Relaxed structures from a DFT study of Mg on Ti's site in TiO2 (I41/amd)

They can include metastable forms, forms that only their symmetry keeps from distorting, and reference structures, such as a clean host or a free molecule. Many lattices were held, and may come from another functional. Learned potentials proposed many of the starting structures, and made any amorphous part.

A supercell with the defect (1 Mg, 108 O and 53 Ti atoms, charge -1, net moment 1 μB), relaxed in HSE06:
162
Lattice="-3.7775 7.5551 9.5809 -7.5551 3.7775 -9.5809 -13.2214 -1.8888 4.7904" pbc="T T T"
O -15.149 2.83 -6.401
O -11.418 2.833 -6.352
O -7.557 2.835 -6.204
Ti -13.31 2.841 -5.976
Ti -9.612 2.835 -5.986
Ti -5.502 2.835 -5.985
O -13.262 4.725 -5.568
O -9.407 4.704 -5.585
O -16.989 2.841 -4.012
O -13.239 2.837 -4.001
O -9.516 2.837 -3.975
O -5.588 2.835 -3.971
O -9.44 6.599 -4.027
Ti -17 4.726 -3.594
Ti -13.219 4.724 -3.59
Ti -9.442 4.703 -3.59
O -15.117 4.74 -3.171
O -11.339 4.741 -3.189
O -7.551 4.701 -3.181
O -16.92 0.945 -1.559
O -13.189 0.938 -1.606
O -9.428 0.931 -1.619
O -5.664 0.935 -1.615
O -1.891 0.959 -1.614
O -20.777 4.718 -1.625
O -17.003 4.695 -1.613
O -13.225 4.71 -1.62
O -9.437 4.713 -1.626
O -5.667 4.729 -1.619
O -13.226 8.484 -1.623
O -9.442 8.482 -1.626
Ti -15.03 0.945 -1.18
Ti -7.543 0.95 -1.198
Ti -3.767 0.948 -1.202
Ti -11.301 0.952 -1.196
Ti -18.902 4.724 -1.209
Ti -15.115 4.721 -1.199
Ti -11.337 4.742 -1.201
Ti -7.556 4.724 -1.198
Ti -11.333 8.55 -1.171
O -11.333 10.388 -0.897
O -18.925 2.816 -0.789
O -15.078 2.836 -0.774
O -11.316 2.818 -0.793
O -7.547 2.832 -0.783
O -3.777 2.837 -0.786
O -18.884 6.605 -0.79
O -15.113 6.61 -0.785
O -11.331 6.579 -0.813
O -7.558 6.608 -0.784
O -11.332 8.436 0.739
O -15.103 0.947 0.792
O -11.326 0.939 0.773
O -7.562 0.944 0.774
O -3.799 0.951 0.777
O -18.891 4.715 0.767
O -15.12 4.727 0.778
O -11.332 4.703 0.759
O -7.553 4.721 0.774
O -15.136 8.495 0.775
Ti -18.888 2.819 1.203
Ti -15.103 2.84 1.2
Ti -11.334 2.85 1.18
Ti -7.558 2.832 1.197
Ti -3.776 2.831 1.196
Ti -22.683 6.596 1.193
Ti -18.895 6.598 1.194
Ti -15.11 6.614 1.199
Ti -11.333 6.647 1.164
Ti -7.553 6.614 1.2
Ti -15.099 10.387 1.193
Mg -11.335 10.39 1.202
O -13.219 2.839 1.604
O -9.441 2.832 1.61
O -5.67 2.841 1.616
O -16.995 2.852 1.614
O -20.777 6.603 1.611
O -17.006 6.602 1.618
O -13.229 6.6 1.608
O -9.435 6.597 1.612
O -13.316 10.388 1.696
O -11.339 -0.929 3.172
O -7.56 2.839 3.17
O -3.78 2.809 3.175
O -15.111 2.85 3.172
O -11.327 2.856 3.166
O -18.895 6.607 3.169
O -15.114 6.642 3.174
O -11.331 6.619 3.165
O -7.553 6.635 3.176
Ti -13.227 -0.993 3.622
Ti -9.485 -0.939 3.592
Ti -16.992 2.839 3.587
Ti -13.215 2.82 3.591
Ti -9.452 2.838 3.588
Ti -5.671 2.837 3.59
Ti -1.879 2.837 3.583
Ti -20.786 6.608 3.586
Ti -17.005 6.611 3.589
Ti -13.212 6.604 3.583
Ti -9.458 6.611 3.581
Ti -5.666 6.611 3.596
O -13.219 0.982 3.978
O -9.456 0.952 4.009
O -16.998 4.726 4.007
O -13.223 4.748 3.997
O -9.439 4.732 4.003
O -5.667 4.721 4.003
O -20.798 8.498 4.021
O -17.037 8.497 4.02
O -13.183 8.524 3.999
O -9.477 8.519 4.002
O -13.223 -0.876 5.533
O -17.003 2.836 5.564
O -9.443 2.844 5.563
O -5.677 2.835 5.565
O -13.218 2.863 5.551
O -20.759 6.604 5.566
O -16.997 6.605 5.569
O -13.218 6.627 5.556
O -9.443 6.62 5.558
O -5.666 6.605 5.569
Ti -13.222 0.913 5.952
Ti -16.995 4.719 5.99
Ti -13.221 4.717 5.972
Ti -9.437 4.732 5.984
Ti -5.651 4.717 5.992
Ti -20.79 8.5 5.984
Ti -17.002 8.493 5.98
Ti -13.219 8.505 5.983
Ti -9.439 8.511 5.993
O -15.118 0.964 6.399
O -11.328 0.967 6.402
O -18.885 4.716 6.409
O -15.109 4.731 6.401
O -11.331 4.738 6.401
O -7.559 4.731 6.404
O -3.779 4.706 6.38
O -18.861 8.495 6.428
O -15.104 8.487 6.401
O -11.325 8.528 6.403
O -7.55 8.481 6.409
O -22.575 8.498 6.491
O -16.994 4.713 7.962
O -13.219 4.714 7.959
O -9.445 4.723 7.96
Ti -15.104 4.722 8.384
Ti -11.336 4.718 8.373
Ti -7.554 4.718 8.378
O -15.108 2.824 8.79
O -18.853 6.607 8.809
O -15.098 6.601 8.798
O -11.331 6.607 8.799
O -7.543 6.61 8.809
O -15.114 4.71 10.353
O -11.343 4.713 10.351
Ti -18.867 6.608 10.783
Ti -15.122 6.612 10.767
Ti -11.337 6.601 10.764
O -17 6.613 11.176
O -13.234 6.602 11.195
O -9.481 6.609 11.213
